Relaxed point defects in HgCa7O8 (Fm-3m)

Each is one defect in a periodic cell, named by the atoms that it adds and removes. Nearby atoms may have rearranged, and its site needn't be the most stable one. Unless it was free, the lattice is the bulk crystal's, which may come from another functional.

One O vacancy (Ca28Hg4O31, charge +2), loosely relaxed in r2SCAN:
63
Lattice="0 9.6018 0 -9.6018 0 0 0 0 9.6018" pbc="T T T"
O -2.421 0.002 -0.001
Hg -0.038 0.002 0
O -4.851 2.285 0
O -9.566 2.409 -0.001
Ca -2.401 2.421 -0.001
O -7.299 4.805 0
Hg -4.752 4.802 0
Ca -7.19 7.047 0.001
O -9.566 7.197 -0.001
O -4.851 7.318 -0.001
O -4.85 0.002 2.284
O -9.598 4.804 2.33
O -9.563 0.002 2.4
Ca -2.4 0.003 2.417
O -7.206 2.371 2.368
Ca -4.805 2.397 2.395
O -2.404 2.392 2.39
Ca -0.003 2.408 2.404
Ca -7.213 4.801 2.433
O -4.818 4.803 2.426
Ca -2.403 4.804 2.411
O -7.204 7.233 2.371
Ca -4.803 7.209 2.394
O -2.403 7.214 2.389
Ca -0.002 7.198 2.405
Ca -7.187 0.001 2.559
O -7.299 0.001 4.8
Hg -4.75 0.003 4.801
O -2.339 0.003 4.801
Ca -0.036 0.002 4.8
O -9.6 2.33 4.8
Ca -7.214 2.434 4.799
O -4.818 2.429 4.8
Ca -2.403 2.415 4.8
O -7.126 4.802 4.8
Ca -4.79 4.804 4.8
O -2.474 4.803 4.8
Hg -0.029 4.803 4.8
Ca -7.216 7.169 4.802
O -4.819 7.177 4.8
Ca -2.403 7.192 4.8
O -9.6 7.277 4.8
Ca -7.19 0.005 7.042
O -9.565 0.003 7.201
Ca -2.402 0.003 7.184
O -7.203 2.374 7.231
Ca -4.802 2.397 7.207
O -2.402 2.393 7.21
Ca 0 2.409 7.196
Ca -7.215 4.805 7.168
O -4.82 4.803 7.174
Ca -2.404 4.804 7.189
O -7.205 7.236 7.233
Ca -4.803 7.209 7.206
O -2.403 7.215 7.211
Ca -0.002 7.199 7.195
O -4.852 0.002 7.315
O -9.6 4.804 7.27
Ca -4.638 0.001 9.6
Ca -7.19 2.564 9.6
O -2.34 4.803 9.601
Ca -0.037 4.802 9.601
Ca -2.401 7.186 9.6

One O vacancy (Ca28Hg4O31, charge +1, atomic moments summing to 0.6 μB), loosely relaxed in r2SCAN:
63
Lattice="0 9.6018 0 -9.6018 0 0 0 0 9.6018" pbc="T T T"
O -2.39 0.002 0
O -4.851 2.292 -0.001
O -9.597 2.494 0
O -7.276 4.803 0
Hg -4.757 4.803 -0.001
O -2.357 4.802 0
O -9.597 7.11 -0.001
Ca -7.213 7.075 -0.001
O -4.852 7.312 -0.001
O -4.852 0.002 2.291
O -0.009 4.804 2.347
Ca -2.377 0.003 2.392
O -7.206 2.384 2.38
Ca -4.803 2.393 2.39
O -2.408 2.399 2.396
Ca -0.007 2.4 2.397
Ca -7.223 4.803 2.428
O -4.826 4.803 2.437
Ca -2.414 4.803 2.405
O -7.206 7.222 2.381
Ca -4.803 7.213 2.39
O -2.408 7.207 2.396
Ca -0.007 7.208 2.396
O -9.596 0.003 2.491
Ca -7.211 0.002 2.528
O -7.276 0.001 4.8
Hg -4.755 0.003 4.799
O -2.357 0.003 4.801
Ca -0.034 0.002 4.8
O -0.008 2.349 4.801
Ca -7.224 2.431 4.8
O -4.825 2.442 4.8
Ca -2.412 2.409 4.8
O -7.129 4.802 4.8
Ca -4.803 4.804 4.8
O -2.491 4.804 4.8
Hg -0.034 4.803 4.8
Ca -7.224 7.174 4.8
O -4.826 7.165 4.8
Ca -2.413 7.2 4.8
O -0.009 7.258 4.8
O -9.596 0.002 7.111
Ca -7.212 0.003 7.073
Ca -2.377 0.003 7.208
O -7.206 2.384 7.219
Ca -4.804 2.394 7.21
O -2.409 2.4 7.204
Ca -0.008 2.399 7.205
Ca -7.224 4.803 7.173
O -4.826 4.804 7.163
Ca -2.413 4.804 7.196
O -7.207 7.222 7.22
Ca -4.804 7.214 7.21
O -2.408 7.207 7.204
Ca -0.008 7.207 7.204
O -4.851 0.003 7.309
O -0.009 4.803 7.252
Hg -9.307 0.002 9.601
Ca -4.645 0.002 9.6
Ca -2.378 2.396 9.601
Ca -7.212 2.531 9.6
Ca -0.035 4.803 9.6
Ca -2.378 7.212 9.601

One interstitial O atom (Ca28Hg4O33, charge -2), loosely relaxed in r2SCAN:
65
Lattice="0 9.6018 0 -9.6018 0 0 0 0 9.6018" pbc="T T T"
O -7.216 4.849 0.004
Hg -4.785 4.782 0.015
Ca -7.207 7.201 0.012
O -4.855 7.212 0.003
O -1.134 1.124 1.132
O -9.601 4.802 2.349
O -4.803 9.596 2.347
Ca -9.591 2.378 2.383
O -7.194 2.402 2.404
Ca -4.811 2.409 2.41
Ca -7.206 4.794 2.401
Ca -2.413 4.807 2.409
Ca -9.587 7.199 2.427
O -7.164 7.162 2.409
Ca -4.797 7.201 2.399
O -2.403 7.188 2.406
Ca -7.196 9.587 2.429
Ca -2.387 9.584 2.386
O -4.831 4.826 2.482
O -2.574 2.571 2.572
O -9.364 9.367 2.749
O -7.213 0.005 4.85
Hg -4.786 0.013 4.784
O -9.601 2.344 4.804
Ca -7.205 2.401 4.797
Ca -2.413 2.411 4.807
O -4.829 2.482 4.828
O -7.131 4.807 4.806
Ca -4.806 4.8 4.802
O -2.486 4.827 4.828
Hg -0.017 4.782 4.784
O -4.811 7.126 4.806
Ca -7.212 7.208 4.8
Ca -2.405 7.202 4.799
O -0.008 7.211 4.85
O -2.345 9.598 4.803
Ca -9.593 9.59 4.863
O -4.809 4.806 7.129
Ca -7.204 0.009 7.201
O -4.852 0.002 7.21
Ca -9.589 2.429 7.199
O -7.165 2.408 7.165
Ca -4.797 2.4 7.205
O -2.403 2.4 7.188
Ca -7.209 4.799 7.208
Ca -2.405 4.793 7.206
O -0.006 4.848 7.212
O -7.2 7.198 7.2
Ca -4.8 7.205 7.207
O -2.408 7.161 7.165
Ca -0.011 7.2 7.202
O -9.587 9.584 7.157
Ca -2.434 9.586 7.196
O -9.371 2.745 9.369
O -2.751 9.367 9.363
O -4.805 2.345 9.599
Ca -7.2 2.428 9.59
Ca -2.385 2.381 9.587
O -2.347 4.803 9.599
Ca -9.595 4.859 9.594
O -9.592 7.152 9.587
Ca -2.433 7.199 9.59
Hg -9.557 9.557 9.551
O -7.156 9.586 9.585
Ca -4.863 9.591 9.593

One interstitial O atom (Ca28Hg4O33, charge -1, atomic moments summing to 0.9 μB), loosely relaxed in r2SCAN:
65
Lattice="0 9.6018 0 -9.6018 0 0 0 0 9.6018" pbc="T T T"
Ca -2.35 2.313 0.026
O -4.808 2.363 0.009
Hg -4.765 4.795 0.017
O -2.352 4.828 0.013
Ca -0.012 4.845 0.014
Ca -7.183 7.163 0.006
O -4.82 7.251 0.009
Ca -2.395 7.275 0.011
O -1.203 0.566 1.027
Ca -0.055 2.267 2.318
Ca -7.17 0.002 2.44
O -4.827 0.003 2.351
O -7.209 2.407 2.389
Ca -4.817 2.436 2.404
Ca -7.243 4.79 2.409
Ca -2.399 4.812 2.405
O -0.015 4.823 2.354
O -7.193 7.184 2.398
Ca -4.82 7.179 2.403
O -2.423 7.216 2.424
Ca -0.005 7.282 2.401
O -2.489 2.49 2.489
O -4.828 4.817 2.481
Ca -2.532 9.574 2.559
O -9.366 9.551 2.727
O -7.217 0.009 4.831
Hg -4.817 0.018 4.82
O -2.345 0.003 4.839
Ca -7.227 2.424 4.782
Ca -2.398 2.439 4.812
O -0.01 2.362 4.809
O -4.817 2.479 4.817
O -7.134 4.814 4.806
Ca -4.809 4.807 4.808
O -2.486 4.819 4.828
Hg -0.016 4.787 4.763
O -4.806 7.14 4.808
Ca -7.214 7.202 4.794
Ca -2.398 7.177 4.822
O -0.007 7.246 4.825
Ca -9.588 0.012 4.862
O -4.805 4.815 7.139
O -9.572 9.6 7.121
Ca -7.157 0.013 7.152
O -4.828 0.01 7.226
Ca -2.424 0.008 7.156
Ca -9.594 2.446 7.214
O -7.185 2.411 7.186
Ca -4.787 2.421 7.218
O -2.391 2.414 7.204
O -9.599 4.826 7.239
Ca -7.2 4.807 7.197
Ca -2.404 4.799 7.235
O -7.197 7.206 7.201
Ca -4.791 7.206 7.214
O -2.397 7.19 7.198
Ca -0.003 7.175 7.188
O -2.758 9.546 9.343
Hg -9.313 9.543 9.379
O -9.505 2.643 9.516
Ca -4.881 0.014 9.601
Ca -7.206 2.455 9.596
O -7.238 4.826 9.6
O -9.587 7.133 9.589
O -7.111 9.597 9.57

One interstitial Ca atom (Ca29Hg4O32, charge +2), relaxed in r2SCAN:
65
Lattice="0 9.6018 0 -9.6018 0 0 0 0 9.6018" pbc="T T T"
O -7.083 0.026 0.026
Ca -4.808 0.008 0.011
Ca -7.222 2.43 0.005
O -7.27 4.798 0.011
Ca -0.012 4.804 0.01
Ca -7.092 7.089 0.032
O -0.03 7.079 0.029
Ca -2.434 7.219 0.004
O -4.802 7.267 0.011
Ca -0.996 0.991 0.993
O -2.32 2.317 2.318
Ca -7.223 0.004 2.431
O -7.203 2.43 2.431
Ca -4.832 2.402 2.404
Ca -7.169 4.834 2.417
Ca -2.407 4.83 2.405
O -9.598 4.868 2.363
O -7.204 7.201 2.399
Ca -4.838 7.165 2.417
O -2.434 7.201 2.431
Ca -0.007 7.219 2.431
O -4.871 9.594 2.363
O -4.786 4.783 2.456
O -9.58 9.578 2.542
Ca -9.461 2.665 2.668
Ca -2.67 9.458 2.669
O -7.27 0.009 4.8
Ca -0.012 0.008 4.807
Ca -7.169 2.415 4.835
Ca -2.407 2.403 4.832
O -4.787 2.456 4.785
Hg -9.596 4.846 4.848
O -7.143 4.806 4.807
Ca -4.803 4.799 4.802
O -2.46 4.784 4.786
O -4.809 7.14 4.807
Ca -7.204 7.2 4.802
Ca -2.419 7.166 4.834
O -0.013 7.267 4.8
Hg -4.85 9.592 4.849
O -9.598 2.359 4.87
O -2.362 9.594 4.869
Ca -7.093 0.032 7.091
O -0.029 0.028 7.083
O -4.809 4.806 7.145
Ca -0.035 7.089 7.091
Ca -2.433 0.002 7.22
O -7.204 2.398 7.202
Ca -4.837 2.416 7.168
O -2.434 2.43 7.202
Ca -0.007 2.43 7.22
Ca -7.204 4.8 7.201
Ca -2.42 4.833 7.168
O -7.235 7.231 7.233
Ca -4.804 7.2 7.202
O -2.401 7.2 7.201
O -4.802 0.009 7.267
O -0.013 4.799 7.267
Hg -9.085 9.08 9.083
Ca -2.668 2.665 9.46
O -4.871 2.359 9.596
O -9.581 2.541 9.579
Hg -4.849 4.846 9.594
O -2.362 4.868 9.596
O -2.544 9.577 9.577

One interstitial Ca atom (Ca29Hg4O32, charge +1, atomic moments summing to 0.8 μB), relaxed in r2SCAN:
65
Lattice="0 9.6018 0 -9.6018 0 0 0 0 9.6018" pbc="T T T"
Ca -4.793 0.007 0.009
O -2.583 0.007 0.006
Ca -7.239 2.384 0.002
O -0.01 2.579 0.008
O -7.257 4.782 0.007
Ca -0.011 4.79 0.008
Ca -7.122 7.119 0.007
Ca -2.388 7.237 0
O -4.786 7.253 0.007
Ca -1.023 1.019 1.02
Ca -7.239 0 2.387
O -7.212 2.428 2.429
Ca -4.839 2.409 2.409
O -2.358 2.355 2.355
Ca -7.173 4.836 2.405
Ca -2.412 4.837 2.409
O -0.001 4.874 2.381
O -7.203 7.2 2.393
Ca -4.839 7.17 2.405
O -2.431 7.211 2.429
Ca -0.003 7.237 2.387
O -4.876 9.599 2.381
O -4.793 4.79 2.466
O -0.011 0.01 2.581
Ca -9.47 2.671 2.674
Ca -2.675 9.468 2.676
O -7.257 0.004 4.785
Ca -0.01 0.006 4.793
Ca -7.173 2.402 4.837
Ca -2.412 2.408 4.838
O -4.793 2.466 4.791
O -7.136 4.797 4.799
Ca -4.807 4.803 4.805
O -2.471 4.79 4.791
O -4.801 7.133 4.799
Ca -7.203 7.198 4.793
Ca -2.406 7.169 4.836
O -0.008 7.254 4.785
O 0 2.378 4.875
Hg -9.592 4.857 4.858
Hg -4.86 9.588 4.858
O -2.381 9.598 4.875
O -9.6 9.597 6.98
Ca -7.122 0.004 7.122
O -4.801 4.797 7.137
Ca -0.007 7.118 7.122
O -7.203 2.39 7.202
Ca -4.839 2.403 7.171
O -2.432 2.428 7.211
Ca -0.003 2.383 7.237
Ca -7.203 4.789 7.201
Ca -2.407 4.835 7.171
O -7.204 7.201 7.204
Ca -4.793 7.199 7.201
O -2.393 7.199 7.201
Ca -2.388 9.601 7.236
O -4.785 0.004 7.253
O -0.009 4.782 7.253
Hg -9.149 9.144 9.148
Ca -2.675 2.672 9.468
O -4.877 2.377 9.6
Hg -4.86 4.857 9.59
O -2.381 4.874 9.6
O -9.598 6.975 9.599
O -6.979 9.595 9.598

One interstitial Hg atom (Ca28Hg5O32, charge +2), loosely relaxed in r2SCAN:
65
Lattice="0 9.6018 0 -9.6018 0 0 0 0 9.6018" pbc="T T T"
O -7.05 0.038 0.046
Ca -4.819 0.019 0.021
Ca -7.221 2.428 0.016
O -4.871 2.366 0.018
O -7.276 4.777 0.019
Hg -4.828 4.826 0.019
Ca -0.023 4.819 0.021
O -2.371 4.864 0.016
O -0.038 7.051 0.039
Ca -2.426 7.215 0.018
O -4.778 7.274 0.019
Ca -7.033 7.031 0.061
Hg -0.766 0.767 0.766
Ca -7.222 0.016 2.431
O -4.87 0.016 2.37
O -7.229 2.43 2.432
Ca -4.835 2.43 2.431
O -2.385 2.385 2.386
Ca -7.201 4.82 2.435
Ca -2.432 4.833 2.429
O -0.019 4.866 2.372
O -7.208 7.205 2.399
Ca -4.824 7.197 2.434
O -2.436 7.226 2.434
Ca -0.021 7.217 2.423
O -4.817 4.814 2.477
Ca -9.559 2.618 2.622
Ca -2.619 9.556 2.616
O 0 9.595 2.592
O -7.277 0.018 4.78
Hg -4.826 0.016 4.825
Ca -0.023 0.019 4.82
Ca -7.201 2.436 4.82
Ca -2.433 2.429 4.834
O -4.817 2.474 4.816
O -7.164 4.819 4.821
Ca -4.823 4.818 4.821
O -2.481 4.813 4.814
Hg -0.021 4.826 4.827
Ca -7.213 7.207 4.795
O -4.824 7.161 4.82
Ca -2.439 7.197 4.823
O -0.022 7.273 4.776
O -2.371 0.016 4.866
O -0.019 2.367 4.869
Ca -7.03 0.058 7.032
Ca -0.062 7.027 7.031
O -0.045 0.037 7.052
Ca -2.431 0.017 7.218
O -7.207 2.395 7.205
Ca -4.822 2.435 7.2
O -2.435 2.432 7.227
Ca -0.019 2.426 7.218
Ca -7.213 4.793 7.21
O -4.824 4.819 7.163
Ca -2.439 4.822 7.199
O -7.242 7.239 7.241
Ca -4.795 7.206 7.209
O -2.398 7.207 7.207
O -4.78 0.017 7.274
O -0.022 4.774 7.273
Hg -8.905 8.903 8.904
O -9.597 2.591 9.594
Ca -2.622 2.615 9.56
O -2.592 9.592 9.598

One interstitial Hg atom (Ca28Hg5O32, charge +1, atomic moments summing to 0.9 μB), relaxed in r2SCAN:
65
Lattice="0 9.6018 0 -9.6018 0 0 0 0 9.6018" pbc="T T T"
O -6.983 0.013 0.019
Ca -4.822 0.019 0.02
O -2.662 0.015 0.013
Ca -7.238 2.401 0.02
O -4.871 2.383 0.021
O -0.017 2.658 0.016
O -7.258 4.769 0.017
Hg -4.824 4.821 0.018
Ca -0.022 4.819 0.02
O -2.386 4.868 0.02
O -0.018 6.98 0.017
Ca -2.405 7.235 0.018
O -4.773 7.255 0.017
Ca -7.041 7.038 0.05
Hg -0.742 0.738 0.742
Ca -7.237 0.018 2.405
O -4.871 0.02 2.387
O -7.241 2.434 2.435
Ca -4.851 2.43 2.431
O -2.416 2.412 2.413
Ca -7.209 4.821 2.431
Ca -2.433 4.847 2.43
O -0.022 4.869 2.387
O -7.206 7.203 2.397
Ca -4.824 7.206 2.43
O -2.436 7.238 2.434
Ca -0.021 7.236 2.404
O -4.822 4.819 2.485
Ca -9.581 2.606 2.609
Ca -2.61 9.577 2.609
O -0.014 0.014 2.661
O -7.258 0.015 4.773
Hg -4.825 0.017 4.823
Ca -0.022 0.019 4.821
Ca -7.209 2.429 4.823
Ca -2.433 2.43 4.847
O -4.823 2.486 4.82
O -7.154 4.815 4.818
Ca -4.823 4.819 4.82
O -2.49 4.819 4.82
Hg -0.021 4.822 4.823
Ca -7.211 7.207 4.789
O -4.819 7.151 4.817
Ca -2.432 7.205 4.822
O -0.018 7.255 4.773
O -2.386 0.019 4.869
O -0.023 2.383 4.87
Ca -7.041 0.049 7.04
O -0.021 0.014 6.983
Ca -0.052 7.038 7.041
Ca -2.406 0.018 7.235
O -7.208 2.394 7.206
Ca -4.825 2.43 7.207
O -2.438 2.434 7.238
Ca -0.023 2.401 7.236
Ca -7.211 4.786 7.209
O -4.819 4.816 7.153
Ca -2.433 4.821 7.206
O -7.221 7.217 7.22
Ca -4.79 7.207 7.209
O -2.398 7.204 7.205
O -4.773 0.015 7.255
O -0.019 4.769 7.255
Hg -8.921 8.919 8.921
Ca -2.609 2.605 9.579

O in place of one Ca atom (Ca27Hg4O33, charge -2), loosely relaxed in r2SCAN:
64
Lattice="0 9.6018 0 -9.6018 0 0 0 0 9.6018" pbc="T T T"
O -4.773 2.274 0
O -9.577 2.436 0
Ca -2.392 2.407 -0.001
O -7.301 4.797 0.003
Hg -4.789 4.799 -0.001
O -2.239 4.791 0.001
O -9.568 7.137 0
Ca -7.157 7.162 0.001
Ca -2.375 7.178 0
O -4.763 7.33 0
Hg -9.571 9.581 0
O -7.131 9.599 0
O -2.405 9.595 0
O -4.772 4.801 2.196
O -9.583 4.78 2.316
O -4.774 9.599 2.274
Ca -9.577 2.4 2.399
O -7.186 2.388 2.398
Ca -4.79 2.423 2.433
O -2.386 2.395 2.407
Ca -2.433 4.789 2.398
Ca -9.56 7.161 2.432
O -7.149 7.208 2.399
Ca -4.766 7.176 2.408
O -2.373 7.183 2.405
O -9.575 9.587 2.449
Ca -7.165 9.599 2.374
Ca -2.382 9.588 2.405
Ca -7.126 4.795 2.493
O -7.331 0.003 4.801
O -4.765 2.168 4.8
O -9.58 2.301 4.801
Ca -7.16 2.293 4.8
Ca -2.439 2.389 4.8
O -6.378 4.417 4.801
Hg -0.275 4.734 4.799
O -2.457 4.78 4.801
O -7.678 5.179 4.803
Ca -2.423 7.172 4.801
O -9.599 7.286 4.801
Ca -7.114 7.337 4.802
O -4.769 7.378 4.802
Ca -9.601 9.588 4.801
Hg -4.744 9.58 4.8
O -2.251 9.587 4.801
Ca -7.127 4.796 7.109
Ca -9.577 2.4 7.202
O -7.186 2.389 7.202
Ca -4.79 2.427 7.167
O -2.387 2.396 7.193
Ca -2.432 4.79 7.202
Ca -9.561 7.162 7.17
O -7.15 7.208 7.204
Ca -4.767 7.18 7.195
O -2.374 7.183 7.196
O -9.577 9.587 7.153
Ca -7.166 9.599 7.229
Ca -2.383 9.589 7.198
O -9.585 4.78 7.285
O -4.775 9.6 7.326
O -4.772 4.804 7.404
Ca -4.765 0.002 9.601
Ca -7.155 2.433 9.601
Ca -9.566 4.789 9.599

O in place of one Ca atom (Ca27Hg4O33, charge -4), loosely relaxed in r2SCAN:
64
Lattice="0 9.6018 0 -9.6018 0 0 0 0 9.6018" pbc="T T T"
Hg -9.562 0.036 0.037
O -7.142 0.005 0.004
Ca -4.782 0.041 0.042
O -2.409 0.023 0.021
Ca -7.155 2.443 0.024
Ca -2.408 2.446 0.031
O -9.593 2.456 0.003
Ca -9.556 4.815 0.042
O -9.574 7.188 0.022
Ca -7.149 7.192 0.028
Ca -2.394 7.203 0.021
O -4.651 4.942 1.831
O -7.271 2.328 2.335
O -0.026 4.819 2.292
O -4.779 9.567 2.291
Ca -7.151 0.018 2.449
Ca -2.412 0.034 2.445
Ca -9.581 2.443 2.447
O -2.394 2.432 2.429
Ca -2.428 4.824 2.407
Ca -9.565 7.188 2.446
O -7.167 7.204 2.426
Ca -4.774 7.165 2.411
O -2.369 7.228 2.422
O -9.594 0.003 2.457
Ca -7.033 4.782 2.547
Ca -4.819 2.578 2.552
O -5.594 4.017 3.97
Ca -9.556 0.041 4.814
O -0.036 2.289 4.817
Ca -2.431 2.407 4.819
Ca -7.01 2.594 4.779
O -2.356 4.814 4.814
Hg -0.219 4.825 4.83
Ca -7.19 7.163 4.818
O -4.784 7.243 4.816
Ca -2.394 7.208 4.81
O -0.016 7.389 4.822
Hg -4.774 9.385 4.827
O -7.311 9.559 4.818
O -2.207 9.585 4.822
O -4.667 1.871 4.94
O -7.741 4.931 4.947
O -9.576 0.024 7.188
Ca -7.153 0.034 7.18
Ca -2.392 0.023 7.204
Ca -9.566 2.447 7.181
O -7.167 2.434 7.213
Ca -4.777 2.403 7.176
O -2.374 2.425 7.225
Ca -7.197 4.825 7.179
O -4.787 4.812 7.234
Ca -2.39 4.813 7.205
Ca -9.575 7.207 7.204
O -7.175 7.226 7.225
Ca -4.786 7.212 7.206
O -2.384 7.214 7.213
O -0.015 4.825 7.393
O -4.774 9.586 7.392
Hg -4.764 4.832 9.362
O -4.78 2.291 9.573
O -7.307 4.819 9.577
O -2.201 4.822 9.581
O -4.775 7.394 9.583

O in place of one Ca atom (Ca27Hg4O33, charge -1, atomic moments summing to 0.9 μB), loosely relaxed in r2SCAN:
64
Lattice="0 9.6018 0 -9.6018 0 0 0 0 9.6018" pbc="T T T"
O -9.58 2.442 0
O -7.266 4.797 0.002
Hg -4.781 4.8 0
O -2.278 4.79 0
O -9.57 7.134 0
Ca -7.171 7.174 0.002
Ca -2.365 7.188 0
O -4.766 7.296 0.005
Hg -9.575 9.582 0
O -7.12 9.599 0
O -2.423 9.593 -0.001
O -4.773 4.8 2.148
O -9.581 4.78 2.311
O -4.776 9.595 2.288
Ca -9.58 2.399 2.403
O -7.186 2.391 2.397
Ca -4.793 2.416 2.436
O -2.394 2.397 2.404
Ca -2.414 4.79 2.41
Ca -9.562 7.161 2.432
O -7.15 7.205 2.399
Ca -4.769 7.182 2.416
O -2.378 7.183 2.403
O -9.578 9.586 2.443
Ca -7.177 9.599 2.377
Ca -2.374 9.59 2.403
Ca -7.138 4.795 2.492
O -7.315 0.01 4.8
O -4.765 2.138 4.798
O -9.584 2.301 4.8
Ca -7.171 2.32 4.8
Ca -2.425 2.391 4.8
O -6.308 4.428 4.809
Hg -0.263 4.733 4.797
O -2.46 4.782 4.801
O -7.639 5.136 4.802
Ca -2.412 7.168 4.8
O -9.596 7.281 4.8
Ca -7.134 7.323 4.801
O -4.77 7.413 4.8
Hg -4.751 9.582 4.801
O -2.27 9.586 4.801
Ca 0.001 9.588 4.801
Ca -7.142 4.796 7.112
Ca -7.179 -0.001 7.225
Ca -9.581 2.401 7.198
O -7.188 2.392 7.203
Ca -4.794 2.422 7.162
O -2.394 2.397 7.195
Ca -2.414 4.79 7.19
Ca -9.564 7.161 7.169
O -7.149 7.206 7.205
Ca -4.769 7.187 7.186
O -2.381 7.184 7.199
O -9.581 9.588 7.158
Ca -2.376 9.591 7.198
O -4.778 0.005 7.311
O -9.585 4.782 7.291
O -4.775 4.803 7.455
Ca -4.77 0.001 9.599
O -4.776 2.307 9.597
Ca -7.171 2.419 9.6
Ca -2.38 2.395 9.6
Ca -9.567 4.79 9.6

O in place of one Ca atom (Ca27Hg4O33, charge -3, atomic moments summing to 0.9 μB), loosely relaxed in r2SCAN:
64
Lattice="0 9.6018 0 -9.6018 0 0 0 0 9.6018" pbc="T T T"
Hg -9.562 0.019 0.022
O -7.132 0.003 -0.001
Ca -4.774 0.017 0.029
O -2.408 0.015 0.019
Ca -7.155 2.419 0.017
Ca -2.409 2.431 0.024
O -9.585 2.45 0.004
Ca -9.571 4.809 0.009
O -9.571 7.175 0.01
Ca -7.154 7.202 0.016
Ca -2.386 7.202 0.017
O -4.664 4.847 1.99
O -9.591 4.811 2.28
O -4.783 9.587 2.291
Ca -7.15 0.012 2.438
Ca -2.417 0.02 2.436
Ca -9.568 2.418 2.43
O -7.209 2.37 2.374
O -2.391 2.421 2.426
Ca -7.155 4.815 2.438
Ca -2.378 4.813 2.391
Ca -4.774 7.144 2.426
Ca -9.571 7.202 2.433
O -7.168 7.201 2.417
O -2.374 7.21 2.42
O -9.587 0.005 2.454
Ca -4.819 2.565 2.536
O -5.777 4.366 4.14
Ca -9.552 0.01 4.812
O -9.591 2.275 4.808
Ca -2.391 2.39 4.816
Ca -7.089 2.549 4.799
O -2.369 4.797 4.794
Hg -0.213 4.805 4.819
Ca -7.157 7.133 4.812
Ca -2.402 7.201 4.812
O -9.601 7.343 4.809
O -4.771 7.336 4.817
Hg -4.775 9.508 4.804
O -7.292 9.578 4.808
O -2.222 9.587 4.821
O -4.704 2.052 4.857
O -7.701 4.871 4.952
O -9.569 0.012 7.177
Ca -7.153 0.015 7.173
Ca -2.379 0.008 7.207
Ca -9.566 2.434 7.187
O -7.159 2.419 7.204
Ca -4.77 2.407 7.178
O -2.375 2.411 7.213
Ca -7.176 4.812 7.204
Ca -2.404 4.805 7.193
Ca -9.567 7.193 7.188
O -7.16 7.21 7.216
Ca -4.772 7.203 7.196
O -2.377 7.204 7.211
O -4.783 4.809 7.302
O -0.008 4.813 7.354
O -4.766 9.597 7.356
Hg -4.761 4.803 9.462
O -4.783 2.279 9.596
O -7.304 4.812 9.597
O -2.223 4.817 9.583
O -4.771 7.349 9.598

O in place of one Hg atom (Ca28Hg3O33, charge -2), loosely relaxed in r2SCAN:
64
Lattice="0 9.6018 0 -9.6018 0 0 0 0 9.6018" pbc="T T T"
Ca -4.929 -0.001 0.001
O -2.769 0.192 0.001
Ca -7.269 2.345 -0.001
O -4.802 2.353 0.001
O -9.595 2.544 0.001
Ca -2.338 2.456 0
Ca -9.568 4.775 -0.001
O -7.219 4.79 0
Hg -4.817 4.792 0.001
O -2.339 4.795 0.001
Ca -2.372 7.148 0
Ca -7.255 7.243 -0.001
O -4.794 7.254 0
O -1.408 9.178 0.002
O -7.122 9.599 -0.001
Ca -9.58 2.338 2.345
Ca -9.594 7.281 2.301
O -4.794 9.593 2.35
Ca -2.283 9.588 2.308
O -7.179 2.401 2.404
Ca -4.78 2.374 2.391
O -2.378 2.4 2.399
O -9.588 4.798 2.364
Ca -7.198 4.798 2.397
Ca -2.367 4.799 2.423
O -7.185 7.195 2.404
Ca -4.79 7.212 2.401
O -2.401 7.189 2.404
Ca -7.259 9.599 2.358
O -4.779 4.793 2.47
O -9.558 0.013 2.585
O -9.585 2.366 4.801
Ca -7.193 2.383 4.801
Ca -2.371 2.373 4.802
O -4.779 2.473 4.801
Hg -9.581 4.808 4.8
O -7.101 4.792 4.801
Ca -4.787 4.796 4.802
O -2.47 4.794 4.801
O -4.786 7.119 4.801
O -9.589 7.233 4.8
Ca -7.207 7.202 4.801
Ca -2.367 7.215 4.801
Ca -9.581 9.594 4.802
O -7.21 9.595 4.799
Hg -4.774 9.596 4.802
O -2.339 9.596 4.802
O -9.558 0.01 7.019
O -4.778 4.794 7.133
O -7.179 2.401 7.197
Ca -4.779 2.374 7.213
O -2.377 2.399 7.204
O -9.587 4.795 7.236
Ca -7.197 4.797 7.206
Ca -2.366 4.798 7.18
O -7.184 7.194 7.197
Ca -4.789 7.213 7.201
O -2.4 7.188 7.198
Ca -7.258 9.598 7.245
Ca -9.579 2.334 7.259
Ca -9.593 7.276 7.297
O -4.792 9.593 7.252
Ca -2.284 9.586 7.297
O -9.535 6.973 9.6

O in place of one Hg atom (Ca28Hg3O33, charge -4), loosely relaxed in r2SCAN:
64
Lattice="0 9.6018 0 -9.6018 0 0 0 0 9.6018" pbc="T T T"
O -8.786 1.013 1.021
Ca -7.432 9.594 2.226
Ca -0.017 2.344 2.34
O -0.013 4.779 2.334
O -4.785 9.579 2.341
Ca -2.321 9.57 2.332
Ca -4.818 2.362 2.359
O -2.429 2.387 2.385
Ca -7.192 4.773 2.368
Ca -2.421 4.774 2.364
O -7.21 7.148 2.374
O -2.456 7.135 2.391
Ca -4.827 7.209 2.367
Ca -0.021 7.177 2.36
O -7.065 2.521 2.516
O -4.789 4.803 2.467
O -0.222 9.26 2.83
O -0.012 2.335 4.777
Ca -7.192 2.37 4.77
Ca -2.421 2.366 4.773
O -4.789 2.474 4.799
Hg -9.595 4.777 4.774
O -7.111 4.8 4.799
Ca -4.804 4.784 4.78
O -2.491 4.785 4.783
O -4.802 7.099 4.784
Ca -7.221 7.196 4.761
Ca -2.38 7.21 4.775
O -7.255 9.579 4.797
Hg -4.832 9.592 4.751
O -2.408 9.595 4.846
O -9.597 7.169 4.863
Ca -0.009 9.577 4.878
O -7.209 2.379 7.143
O -2.453 2.391 7.134
O -4.8 4.786 7.098
O -7.186 7.153 7.147
O -0.004 9.587 7.098
Ca -4.826 2.367 7.206
Ca -0.02 2.361 7.174
Ca -7.219 4.766 7.197
Ca -2.38 4.775 7.207
O -9.597 4.863 7.165
Ca -4.801 7.198 7.197
O -2.408 7.181 7.18
Ca -7.239 9.573 7.234
O -4.762 9.584 7.192
Ca -9.592 7.263 7.262
Ca -2.336 9.597 7.259
O -0.214 2.827 9.26
O -6.863 9.41 9.404
Ca -7.439 2.219 9.593
O -4.782 2.341 9.576
Ca -2.319 2.334 9.57
O -7.254 4.801 9.578
Hg -4.832 4.753 9.589
O -2.405 4.847 9.592
Ca -0.008 4.878 9.574
O -0.005 7.097 9.586
Ca -7.241 7.238 9.567
O -4.765 7.198 9.583
Ca -2.337 7.263 9.598
Ca -4.753 9.591 9.588
O -2.519 9.581 9.578
